Relaxed point defects in Yb2Ge2O7 (Fd-3m)

Each is one defect in a periodic cell, named by the atoms that it adds and removes. Nearby atoms may have rearranged, and its site needn't be the most stable one. Unless it was free, the lattice is the bulk crystal's, which may come from another functional.

One interstitial He atom (Ge4HeO14Yb4, net moment 4 μB), relaxed in r2SCAN with the lattice free:
23
Lattice="4.9678 -0.0502 -4.9678 -4.9175 -4.9176 0 0 4.9176 -4.9175" pbc="T T T"
O 1.208 1.253 -8.624
O 3.746 3.632 -8.243
Yb 2.481 -0.02 -7.433
O -1.138 0.729 -6.278
O 1.732 3.599 -6.278
O 0.827 -1.285 -6.245
O 3.746 1.634 -6.245
O 1.282 1.179 -5.747
Yb 2.481 -2.473 -4.98
Ge 0.044 -0.039 -4.999
Yb 4.934 -0.02 -4.98
Ge 2.5 2.417 -4.999
He -2.559 0.102 -4.857
O -1.138 -1.318 -4.23
O -1.669 -3.738 -3.78
O -3.658 -1.698 -3.758
O 1.282 -0.787 -3.78
O -0.758 1.202 -3.758
Yb 0.001 -2.458 -2.5
Ge 2.5 -0.039 -2.542
Ge 0.022 2.439 -2.521
O -3.658 -3.716 -1.74
O -1.242 -1.214 -1.256
